Relaxed surfaces of MnV (Pm-3m)

Miller indices refer to the conventional cell with roughly a = 2.9 Å. A slab's termination, or an adsorbate's site, needn't be the most stable one. Unless it was free, the lattice is the bulk crystal's, which may come from another functional.

A (100) slab (5 Mn and 5 V atoms, net moment 1.6 μB), relaxed in r2SCAN+rVV10 with the first 4 atoms held:
10
Lattice="2.9559 0 0 0 2.9559 0 0 0 27.8614" pbc="T T F"
V 1.478 1.478 11.714
Mn 0 0 13.192
V 1.478 1.478 14.67
Mn 0 0 16.148
Mn 0 0 7.181
V 1.478 1.478 8.704
Mn 0 0 10.216
V 1.478 1.478 17.621
Mn 0 0 19.116
V 1.478 1.478 20.553

A (110) slab (7 Mn and 7 V atoms, net moment 3.2 μB), relaxed in r2SCAN+rVV10:
14
Lattice="2.9559 0 0 0 4.1802 0 0 0 27.1007" pbc="T T F"
V 1.478 2.09 7.14
Mn 0 0 7.337
Mn 0 2.09 9.341
V 1.478 0 9.354
Mn 0 0 11.461
V 1.478 2.09 11.455
V 1.478 0 13.55
Mn 0 2.09 13.55
Mn 0 0 15.64
V 1.478 2.09 15.645
V 1.478 0 17.747
Mn 0 2.09 17.759
Mn 0 0 19.764
V 1.478 2.09 19.961

A (211) slab (9 Mn and 9 V atoms, net moment 4.9 μB), relaxed in r2SCAN+rVV10:
18
Lattice="4.1802 0 0 0 5.1197 0 0 0 24.2138" pbc="T T F"
V 0 2.506 7.217
Mn 0 5 7.328
V 2.09 0.842 8.4
Mn 2.09 3.382 8.509
Mn 0 1.696 9.653
V 0 4.255 9.687
Mn 2.09 0.001 10.888
V 2.09 2.549 10.895
V 0 0.853 12.107
Mn 0 3.413 12.107
Mn 2.09 1.706 13.326
V 2.09 4.277 13.319
V 0 2.571 14.527
Mn 0 0.01 14.561
Mn 2.09 3.444 15.705
V 2.09 0.864 15.814
Mn 0 1.826 16.886
V 0 4.321 16.997

A (320) slab (13 Mn and 13 V atoms, net moment 6.9 μB), relaxed in r2SCAN+rVV10 with the first 10 atoms held:
26
Lattice="2.9559 0 0 0 10.6576 0 0 0 24.8076" pbc="T T F"
V 1.478 5.329 10.559
Mn 0 7.378 10.969
V 1.478 9.428 11.379
Mn 0 0.82 11.789
V 1.478 2.869 12.199
Mn 0 4.919 12.609
V 1.478 6.968 13.019
Mn 0 9.018 13.429
V 1.478 0.41 13.838
Mn 0 2.459 14.248
V 1.478 10.214 7.274
Mn 0 1.584 7.74
V 1.478 3.705 7.977
Mn 0 5.723 8.578
V 1.478 7.81 8.846
Mn 0 9.832 9.338
V 1.478 1.232 9.738
Mn 0 3.278 10.121
V 1.478 4.508 14.662
Mn 0 6.568 15.103
V 1.478 8.619 15.51
Mn 0 0.025 15.849
V 1.478 2.036 16.42
Mn 0 4.114 16.643
V 1.478 6.13 17.24
Mn 0 8.308 17.542

A (221) slab (11 Mn and 11 V atoms, net moment 5.6 μB), relaxed in r2SCAN+rVV10 with the first 8 atoms held:
22
Lattice="4.1802 0 0 2.0901 6.2704 0 0 0 24.9056" pbc="T T F"
Mn 4.18 4.18 10.729
V 2.09 5.574 11.221
Mn 2.09 0.697 11.714
V 4.18 2.09 12.206
Mn 2.09 3.484 12.699
V 4.18 4.877 13.192
Mn 0 0 13.684
V 2.09 1.393 14.177
V 4.18 0.563 7.286
Mn 2.09 2.105 7.816
V 4.18 3.565 8.153
Mn 2.09 4.885 8.855
V 4.18 6.266 9.216
Mn 4.18 1.404 9.692
V 2.09 2.788 10.225
Mn 4.18 2.792 14.684
V 2.09 4.178 15.167
Mn 4.18 5.57 15.682
V 4.18 0.706 16.18
Mn 2.09 2.095 16.607
V 4.18 3.432 17.202
Mn 2.09 4.862 17.574

A (311) slab (12 Mn and 12 V atoms, net moment 5.9 μB), relaxed in r2SCAN+rVV10 with the first 10 atoms held:
24
Lattice="4.1802 0 0 2.0901 6.9321 0 0 0 24.8091" pbc="T T F"
Mn 4.18 2.521 10.399
V 4.18 5.042 10.845
Mn 2.09 0.63 11.291
V 2.09 3.151 11.736
Mn 2.09 5.672 12.182
V 4.18 1.26 12.627
Mn 4.18 3.781 13.073
V 4.18 6.302 13.519
Mn 2.09 1.891 13.964
V 2.09 4.411 14.41
V 2.09 5.534 7.294
Mn 4.18 1.149 7.756
V 4.18 3.78 8.167
Mn 4.18 6.269 8.633
V 2.09 1.91 8.994
Mn 2.09 4.415 9.5
V 2.09 6.931 9.954
Mn 2.09 6.928 14.902
V 4.18 2.538 15.322
Mn 4.18 5.053 15.737
V 2.09 0.607 16.299
Mn 2.09 3.203 16.613
V 2.09 5.73 17.14
Mn 4.18 1.511 17.597

A (210) slab (8 Mn and 8 V atoms, net moment 4.3 μB), relaxed in r2SCAN+rVV10 with the first 6 atoms held:
16
Lattice="2.9559 0 0 0 6.6095 0 0 0 24.4743" pbc="T T F"
Mn 0 2.644 10.585
V 1.478 4.627 11.246
Mn 0 0 11.907
V 1.478 1.983 12.568
Mn 0 3.966 13.229
V 1.478 5.949 13.89
V 1.478 5.903 7.28
Mn 0 1.261 7.987
V 1.478 3.325 8.535
Mn 0 5.277 9.27
V 1.478 0.66 9.926
Mn 0 1.32 14.596
V 1.478 3.303 15.249
Mn 0 5.309 15.834
V 1.478 0.63 16.67
Mn 0 2.755 17.233
